Relaxed structures: P-62m Pd2Ge(10-10) on P41212 Ti5Si4(101)

4 cells of Pd2Ge(10-10) on 1 of Ti5Si4(101), with [1-210] along [010]; the film is strained by +0.2% and −0.6% in the plane and +0.5% along its normal. The learned potential PET-MAD placed the film on the substrate, for up to three pairs of terminations. DFT then relaxed up to 6 Å on each side of the interface, with the rest of the substrate held and the rest of the film rigid, and the same atoms of each slab alone.

The interface (24 Ge, 48 Pd, 32 Si and 40 Ti atoms), relaxed in r2SCAN+rVV10:
144
Lattice="6.6787 0 0 0 13.8591 0 0 0 35.84" pbc="T T F"
Si 1.114 4.258 6.867
Si 2.618 7.827 6.915
Si 5.596 8.911 6.866
Ti 0.228 6.625 7.32
Si 4.546 1.144 7.409
Ti 3.203 5.47 7.54
Ti 5.66 3.372 7.947
Si 1.224 11.908 7.897
Ti 2.386 2.408 8.127
Ti 0.99 9.323 8.159
Ti 5.5 11.181 8.346
Ti 0.006 0.195 8.516
Ti 3.32 13.191 8.654
Ti 4.349 8.358 8.917
Si 2.989 10.679 8.987
Si 5.264 5.718 9.093
Si 2.041 7.149 9.108
Ti 1.142 4.79 9.454
Si 3.617 3.998 9.607
Si 0.362 2.38 9.801
Ti 4.498 1.616 10.007
Si 2.007 0.698 10.209
Si 6.375 9.644 10.302
Si 5.266 13.024 10.29
Ti 0.011 7.093 10.585
Ti 1.014 11.9 10.62
Ti 2.188 9.058 10.871
Ti 5.675 4.03 11.094
Ti 4.312 10.855 11.127
Ti 3.319 6.163 11.164
Si 4.728 8.324 11.528
Ti 6.654 0.788 11.749
Ti 2.302 2.998 11.677
Si 0.937 5.164 12.077
Ti 3.357 13.703 12.239
Si 4.669 2.134 12.503
Si 2.388 11.11 12.634
Si 5.728 12.375 12.579
Si 1.331 7.48 12.704
Ti 0.026 9.77 12.951
Si 4.279 4.421 13.144
Ti 3.316 8.824 13.449
Ti 5.629 6.627 13.515
Si 1.401 1.267 13.73
Ti 6.643 3.412 14.056
Ti 2.322 5.587 14.08
Ti 0.976 12.584 14.099
Ti 5.543 0.548 14.358
Ti 4.371 11.541 14.638
Ti 3.428 2.454 14.702
Si 1.982 10.384 14.89
Si 3.042 13.793 14.922
Si 5.339 8.972 14.978
Ti 1.147 7.991 15.263
Si 3.691 7.235 15.35
Si 0.223 5.604 15.548
Ti 4.47 4.804 15.763
Si 1.874 3.88 15.969
Si 5.463 2.389 16.204
Si 6.303 12.832 16.181
Ti 1.161 1.207 16.465
Ti 0.124 10.291 16.552
Ti 2.164 12.16 16.772
Ti 3.298 9.308 16.856
Ti 5.64 7.343 16.973
Ti 4.19 0.281 17.126
Ti 2.215 6.2 17.131
Si 4.641 11.456 17.246
Ti 6.657 4.147 17.701
Ti 3.502 3.115 17.777
Si 4.454 5.528 18.224
Si 1.1 8.238 18.182
Pd 5.955 1.836 18.562
Pd 6.381 12.712 18.599
Pd 5.582 9.534 18.797
Ge 1.57 10.557 18.947
Ge 1.985 13.616 18.942
Pd 6.57 6.286 19.227
Pd 3.424 7.658 19.192
Ge 1.592 2.385 19.314
Ge 2.102 5 19.441
Pd 3.758 11.724 19.351
Pd 3.935 0.799 19.879
Pd 4.408 4.25 20.203
Pd 0.615 8.214 20.819
Pd 0.482 0.7 20.86
Pd 0.311 11.209 20.956
Pd 0.365 4.217 21.059
Ge 5.16 9.502 21.244
Pd 2.794 9.778 21.237
Ge 5.158 12.876 21.2
Ge 5.184 6.411 21.28
Ge 5.259 2.303 21.351
Pd 2.662 2.59 21.632
Pd 2.68 6.103 21.591
Pd 2.644 12.899 21.599
Ge 1.872 7.917 23.057
Pd 4.369 7.891 23.14
Ge 1.869 0.811 23.156
Pd 4.433 0.84 23.229
Pd 0.103 2.522 23.234
Pd 4.504 4.336 23.182
Ge 1.824 4.355 23.196
Pd 0.067 6.18 23.157
Pd 0.027 9.522 23.225
Ge 1.83 11.211 23.155
Pd 4.43 11.243 23.173
Pd 0.046 12.982 23.178
Pd 2.712 2.603 24.738
Pd 2.712 6.068 24.738
Pd 2.712 9.533 24.738
Pd 2.712 12.998 24.738
Ge 5.171 2.606 25.112
Ge 5.171 6.071 25.112
Ge 5.171 9.535 25.112
Ge 5.171 13 25.112
Pd 0.487 0.868 25.439
Pd 0.487 4.332 25.439
Pd 0.487 7.797 25.439
Pd 0.487 11.262 25.439
Pd 3.927 0.87 26.655
Pd 3.927 4.335 26.655
Pd 3.927 7.799 26.655
Pd 3.927 11.264 26.655
Ge 1.881 2.606 27.048
Ge 1.881 6.07 27.048
Ge 1.881 9.535 27.048
Ge 1.881 13 27.048
Pd 6.066 2.603 27.431
Pd 6.066 6.067 27.431
Pd 6.066 9.532 27.431
Pd 6.066 12.997 27.431
Pd 1.211 0.872 28.672
Pd 1.211 4.337 28.672
Pd 1.211 7.802 28.672
Pd 1.211 11.267 28.672
Pd 3.533 2.604 28.919
Pd 3.533 6.068 28.919
Pd 3.533 9.533 28.919
Pd 3.533 12.998 28.919
Ge 5.294 0.871 29.01
Ge 5.294 4.336 29.01
Ge 5.294 7.8 29.01
Ge 5.294 11.265 29.01

The strained slab of P-62m Pd2Ge(10-10) alone (24 Ge and 48 Pd atoms), relaxed in r2SCAN+rVV10:
72
Lattice="6.6787 0 0 0 13.8591 0 0 0 23.04" pbc="T T F"
Pd 6.109 2.319 6.532
Pd 6.109 6.255 6.53
Pd 6.11 9.251 6.532
Pd 6.109 13.183 6.53
Ge 1.874 2.659 6.881
Ge 1.876 5.917 6.88
Ge 1.875 9.591 6.881
Ge 1.875 12.844 6.881
Pd 3.722 0.822 7.223
Pd 3.96 4.288 7.167
Pd 3.724 7.753 7.224
Pd 3.962 11.217 7.168
Pd 0.814 0.82 8.385
Pd 0.48 4.288 8.416
Pd 0.815 7.752 8.383
Pd 0.478 11.218 8.418
Ge 5.201 2.542 8.714
Ge 5.202 6.038 8.713
Ge 5.202 9.47 8.714
Ge 5.203 12.97 8.713
Pd 2.78 2.674 9.203
Pd 2.781 5.901 9.203
Pd 2.78 9.604 9.203
Pd 2.782 12.83 9.203
Pd 4.462 0.823 10.645
Pd 4.462 7.752 10.644
Ge 1.908 0.822 10.663
Pd 0.054 2.491 10.66
Ge 1.767 4.287 10.738
Pd 0.053 6.082 10.66
Ge 1.907 7.752 10.663
Pd 0.054 9.421 10.661
Ge 1.767 11.217 10.738
Pd 0.053 13.012 10.661
Pd 4.531 4.287 10.77
Pd 4.532 11.217 10.77
Pd 2.736 2.555 12.245
Pd 2.736 6.02 12.245
Pd 2.736 9.485 12.245
Pd 2.736 12.949 12.245
Ge 5.195 2.557 12.619
Ge 5.195 6.022 12.619
Ge 5.195 9.487 12.619
Ge 5.195 12.952 12.619
Pd 0.511 0.819 12.946
Pd 0.511 4.284 12.946
Pd 0.511 7.749 12.946
Pd 0.511 11.214 12.946
Pd 3.951 0.821 14.162
Pd 3.951 4.286 14.162
Pd 3.951 7.751 14.162
Pd 3.951 11.216 14.162
Ge 1.905 2.557 14.556
Ge 1.905 6.022 14.556
Ge 1.905 9.487 14.556
Ge 1.905 12.952 14.556
Pd 6.09 2.554 14.938
Pd 6.09 6.019 14.938
Pd 6.09 9.484 14.938
Pd 6.09 12.949 14.938
Pd 1.236 0.824 16.179
Pd 1.236 4.288 16.179
Pd 1.236 7.753 16.179
Pd 1.236 11.218 16.179
Pd 3.558 2.555 16.426
Pd 3.558 6.02 16.426
Pd 3.558 9.485 16.426
Pd 3.558 12.95 16.426
Ge 5.319 0.823 16.517
Ge 5.319 4.287 16.517
Ge 5.319 7.752 16.517
Ge 5.319 11.217 16.517

The interface (24 Ge, 48 Pd, 32 Si and 40 Ti atoms), relaxed in r2SCAN+rVV10:
144
Lattice="6.6787 0 0 0 13.8591 0 0 0 35.84" pbc="T T F"
Si 1.114 4.258 6.783
Si 2.618 7.827 6.832
Si 5.596 8.911 6.782
Ti 0.228 6.625 7.236
Si 4.546 1.144 7.326
Ti 3.203 5.47 7.457
Si 1.224 11.908 7.813
Ti 5.66 3.372 7.863
Ti 2.386 2.408 8.043
Ti 0.99 9.323 8.075
Ti 5.5 11.181 8.262
Ti 0.006 0.195 8.432
Ti 3.32 13.191 8.57
Ti 4.349 8.358 8.833
Si 2.989 10.679 8.903
Si 5.264 5.718 9.01
Si 2.041 7.149 9.024
Ti 1.142 4.79 9.371
Si 3.617 3.998 9.523
Si 0.362 2.38 9.717
Ti 4.498 1.616 9.923
Si 2.007 0.698 10.125
Si 6.375 9.644 10.219
Si 5.266 13.024 10.207
Ti 0.011 7.093 10.502
Ti 1.014 11.9 10.536
Ti 2.188 9.058 10.787
Ti 5.675 4.03 11.01
Ti 4.312 10.855 11.043
Ti 3.319 6.163 11.08
Si 4.728 8.324 11.444
Ti 2.302 2.998 11.593
Ti 6.654 0.788 11.665
Si 0.937 5.164 11.994
Ti 3.357 13.703 12.155
Si 4.669 2.134 12.42
Si 5.728 12.375 12.496
Si 1.341 7.479 12.603
Si 2.395 11.115 12.566
Ti 0.022 9.77 12.885
Si 4.28 4.428 13.057
Ti 5.636 6.627 13.449
Ti 3.325 8.815 13.401
Si 1.41 1.271 13.591
Ti 6.64 3.407 13.992
Ti 2.334 5.612 14.012
Ti 0.966 12.591 14.025
Ti 5.538 0.554 14.255
Ti 3.406 2.457 14.582
Ti 4.413 11.552 14.582
Si 2.016 10.427 14.843
Si 3.039 13.79 14.838
Si 5.355 8.94 14.916
Ti 1.168 7.996 15.129
Si 3.692 7.232 15.348
Si 0.249 5.602 15.484
Ti 4.467 4.792 15.677
Si 1.887 3.898 15.869
Si 5.411 2.375 16.112
Si 6.313 12.901 16.116
Ti 1.141 1.251 16.196
Ti 0.078 10.415 16.393
Ti 3.419 9.4 16.766
Ti 2.168 12.248 16.791
Ti 4.193 0.323 17.049
Ti 5.678 7.263 16.962
Ti 2.221 6.185 17.211
Si 4.627 11.597 17.246
Ti 6.653 4.036 17.546
Si 1.127 8.483 17.59
Ti 3.353 2.963 17.687
Si 4.51 5.351 18.119
Pd 6.128 1.762 18.485
Pd 6.451 12.662 18.555
Ge 1.801 0.658 18.688
Pd 5.844 9.438 18.722
Ge 1.485 10.714 18.935
Pd 0.01 5.952 19.3
Pd 3.847 11.355 19.412
Ge 1.83 4.119 19.489
Pd 4.23 7.356 19.502
Pd 4.014 0.471 19.694
Ge 1.874 7.508 19.658
Pd 4.325 3.986 19.977
Pd 0.375 0.503 20.849
Ge 4.938 9.423 21.037
Pd 2.504 9.421 21.116
Pd 0.201 10.97 21.062
Ge 5.244 2.117 21.199
Ge 5.141 12.717 21.182
Pd 2.499 2.301 21.305
Pd 0.206 4.008 21.326
Pd 0.13 7.818 21.343
Ge 5.179 5.891 21.399
Pd 2.488 5.806 21.485
Pd 2.439 12.674 21.474
Pd 4.254 0.573 22.806
Pd 4.315 3.993 22.805
Pd 4.214 7.694 22.762
Pd 4.25 11.013 22.789
Ge 1.772 0.613 23.103
Ge 1.817 3.992 23.201
Ge 1.769 7.65 23.207
Ge 1.75 10.974 23.153
Pd 6.533 12.762 23.384
Pd 6.503 2.238 23.466
Pd 6.427 5.875 23.566
Pd 6.399 9.356 23.573
Pd 3.05 2.363 24.712
Pd 3.05 5.828 24.712
Pd 3.05 9.293 24.712
Pd 3.05 12.758 24.712
Ge 5.137 0.635 25.086
Ge 5.137 4.099 25.086
Ge 5.137 7.564 25.086
Ge 5.137 11.029 25.086
Pd 0.888 0.632 25.497
Pd 0.888 4.097 25.497
Pd 0.888 7.562 25.497
Pd 0.888 11.027 25.497
Pd 3.536 0.631 26.923
Pd 3.536 4.096 26.923
Pd 3.536 7.56 26.923
Pd 3.536 11.025 26.923
Ge 1.752 2.364 27.097
Pd 5.856 2.363 27.07
Ge 1.752 5.829 27.097
Pd 5.856 5.828 27.07
Ge 1.752 9.294 27.097
Pd 5.856 9.293 27.07
Ge 1.752 12.758 27.097
Pd 5.856 12.758 27.07
Pd 0.937 0.633 28.643
Pd 0.937 4.097 28.643
Pd 0.937 7.562 28.643
Pd 0.937 11.027 28.643
Ge 5.148 0.631 28.9
Ge 5.148 4.096 28.9
Ge 5.148 7.561 28.9
Ge 5.148 11.025 28.9
Pd 3.389 2.362 29.095
Pd 3.389 5.827 29.095
Pd 3.389 9.292 29.095
Pd 3.389 12.757 29.095

The strained slab of P-62m Pd2Ge(10-10) alone (24 Ge and 48 Pd atoms), relaxed in r2SCAN+rVV10:
72
Lattice="6.6787 0 0 0 13.8591 0 0 0 23.04" pbc="T T F"
Pd 0.11 2.369 6.579
Pd 0.153 5.833 6.574
Pd 0.114 9.299 6.579
Pd 0.152 12.765 6.573
Ge 1.889 0.666 6.739
Ge 1.889 4.072 6.74
Ge 1.89 7.592 6.738
Ge 1.89 11.006 6.738
Pd 4.346 0.674 7.021
Pd 4.346 4.065 7.023
Pd 4.347 7.601 7.02
Pd 4.347 10.996 7.019
Pd 2.578 5.834 8.53
Ge 5.173 5.834 8.524
Pd 2.578 12.764 8.529
Ge 5.172 12.764 8.523
Pd 2.576 2.369 8.615
Ge 5.179 2.369 8.594
Pd 2.576 9.299 8.607
Ge 5.179 9.299 8.591
Pd 0.286 0.632 8.742
Pd 0.285 4.106 8.742
Pd 0.286 7.562 8.741
Pd 0.286 11.037 8.741
Pd 4.277 0.611 10.148
Pd 4.277 4.127 10.148
Pd 4.277 7.543 10.147
Pd 4.277 11.055 10.147
Ge 1.852 0.627 10.582
Ge 1.852 4.109 10.582
Ge 1.852 7.558 10.581
Ge 1.852 11.038 10.581
Pd 6.431 5.835 10.949
Pd 6.413 2.37 10.952
Pd 6.413 9.3 10.952
Pd 6.43 12.764 10.95
Pd 3.101 2.368 12.092
Pd 3.101 5.833 12.092
Pd 3.101 9.298 12.092
Pd 3.101 12.762 12.092
Ge 5.189 0.639 12.466
Ge 5.189 4.104 12.466
Ge 5.189 7.569 12.466
Ge 5.189 11.034 12.466
Pd 0.939 0.637 12.877
Pd 0.939 4.102 12.877
Pd 0.939 7.567 12.877
Pd 0.939 11.031 12.877
Pd 3.588 0.636 14.303
Pd 3.588 4.1 14.303
Pd 3.588 7.565 14.303
Pd 3.588 11.03 14.303
Ge 1.804 2.369 14.477
Pd 5.908 2.368 14.45
Ge 1.804 5.834 14.477
Pd 5.908 5.833 14.45
Ge 1.804 9.298 14.477
Pd 5.908 9.297 14.45
Ge 1.804 12.763 14.477
Pd 5.908 12.762 14.45
Pd 0.989 0.637 16.023
Pd 0.989 4.102 16.023
Pd 0.989 7.567 16.023
Pd 0.989 11.032 16.023
Ge 5.2 0.636 16.28
Ge 5.2 4.101 16.28
Ge 5.2 7.565 16.28
Ge 5.2 11.03 16.28
Pd 3.441 2.367 16.475
Pd 3.441 5.832 16.475
Pd 3.441 9.297 16.475
Pd 3.441 12.761 16.475

The interface (24 Ge, 48 Pd, 32 Si and 40 Ti atoms), relaxed in r2SCAN+rVV10:
144
Lattice="6.6787 0 0 0 13.8591 0 0 0 35.84" pbc="T T F"
Si 1.138 4.2 6.738
Si 2.542 7.801 6.777
Ti 0.321 6.521 7.246
Si 4.566 1.106 7.294
Ti 3.208 5.46 7.421
Si 1.218 11.858 7.732
Ti 5.665 3.349 7.825
Ti 2.406 2.374 8.013
Ti 0.951 9.276 8.101
Ti 5.502 11.253 8.321
Ti 0.031 0.172 8.409
Ti 3.312 13.178 8.547
Ti 4.401 8.359 8.724
Si 3.001 10.642 8.804
Si 5.266 5.71 8.954
Si 2.084 7.143 9.004
Ti 1.156 4.778 9.332
Si 3.629 3.985 9.481
Si 0.371 2.37 9.681
Ti 4.504 1.612 9.886
Si 2.013 0.69 10.1
Si 6.355 9.643 10.174
Si 5.264 13.045 10.192
Ti 0.021 7.099 10.428
Ti 1.006 11.896 10.482
Ti 2.192 9.061 10.733
Ti 5.682 4.028 10.969
Ti 3.335 6.151 11.04
Ti 4.3 10.866 10.985
Si 4.716 8.325 11.372
Ti 6.656 0.789 11.63
Ti 2.303 2.999 11.552
Si 0.938 5.167 11.95
Ti 3.363 13.701 12.122
Si 4.669 2.134 12.375
Si 2.388 11.074 12.492
Si 5.728 12.375 12.451
Si 1.33 7.456 12.568
Ti 0.021 9.759 12.832
Si 4.282 4.429 13.015
Ti 5.645 6.616 13.409
Ti 3.33 8.797 13.352
Si 1.38 1.266 13.589
Ti 6.649 3.425 13.931
Ti 2.34 5.597 13.971
Ti 0.971 12.563 13.959
Ti 5.528 0.542 14.222
Ti 3.393 2.451 14.528
Ti 4.402 11.525 14.516
Si 2.004 10.394 14.796
Si 3.008 13.779 14.757
Si 5.373 8.931 14.876
Ti 1.171 7.969 15.068
Si 3.712 7.217 15.297
Si 0.256 5.588 15.443
Ti 4.47 4.793 15.66
Si 1.896 3.882 15.837
Si 5.402 2.417 16.018
Si 6.341 12.846 16.056
Ti 1.105 1.244 16.282
Ti 0.063 10.357 16.44
Ti 3.487 9.395 16.704
Ti 2.199 12.193 16.701
Ti 4.228 0.299 16.859
Ti 5.701 7.242 16.927
Ti 2.259 6.149 17.156
Si 4.632 11.66 17.243
Ti 6.66 4.071 17.515
Si 1.228 8.421 17.493
Ti 3.374 2.955 17.652
Si 4.495 5.359 18.18
Si 5.786 1.771 18.292
Pd 6.508 13.103 18.464
Ge 2.262 0.135 18.633
Ge 1.432 10.93 18.914
Pd 6.281 9.19 19.014
Pd 0.02 6.072 19.24
Pd 3.872 10.576 19.188
Pd 1.15 2.174 19.325
Ge 2.042 4.487 19.388
Pd 4.212 7.476 19.403
Ge 1.873 7.672 19.678
Pd 4.308 0.82 19.816
Pd 4.608 3.711 19.883
Pd 2.673 12.591 20.919
Ge 5.133 12.605 20.933
Pd 0.329 11.045 21.134
Pd 0.397 0.286 21.187
Ge 5.102 9.351 21.213
Pd 0.435 4.094 21.324
Ge 5.251 5.838 21.299
Pd 2.686 5.824 21.433
Pd 2.601 9.35 21.395
Ge 5.514 2.174 21.537
Pd 0.28 7.657 21.491
Pd 2.615 2.242 21.666
Pd 4.428 0.394 22.806
Pd 4.478 4.042 22.838
Pd 4.387 7.574 22.843
Pd 4.356 11.096 22.791
Ge 1.947 0.385 23.166
Ge 1.902 11.088 23.168
Ge 1.989 4.091 23.263
Ge 1.945 7.611 23.292
Pd 0.059 2.278 23.604
Pd 6.579 5.809 23.621
Pd 6.516 9.353 23.614
Pd 6.603 12.653 23.56
Pd 3.224 2.329 24.765
Pd 3.224 5.794 24.765
Pd 3.224 9.259 24.765
Pd 3.224 12.724 24.765
Ge 5.311 0.601 25.138
Ge 5.311 4.066 25.138
Ge 5.311 7.53 25.138
Ge 5.311 10.995 25.138
Pd 1.062 0.598 25.549
Pd 1.062 4.063 25.549
Pd 1.062 7.528 25.549
Pd 1.062 10.993 25.549
Pd 3.71 0.597 26.975
Pd 3.71 4.062 26.975
Pd 3.71 7.527 26.975
Pd 3.71 10.991 26.975
Ge 1.926 2.33 27.149
Pd 6.03 2.329 27.122
Ge 1.926 5.795 27.149
Pd 6.03 5.794 27.122
Ge 1.926 9.26 27.149
Pd 6.03 9.259 27.122
Ge 1.926 12.725 27.149
Pd 6.03 12.724 27.122
Pd 1.111 0.599 28.695
Pd 1.111 4.064 28.695
Pd 1.111 7.528 28.695
Pd 1.111 10.993 28.695
Ge 5.322 0.597 28.952
Ge 5.322 4.062 28.952
Ge 5.322 7.527 28.952
Ge 5.322 10.992 28.952
Pd 3.563 2.328 29.148
Pd 3.563 5.793 29.148
Pd 3.563 9.258 29.148
Pd 3.563 12.723 29.148
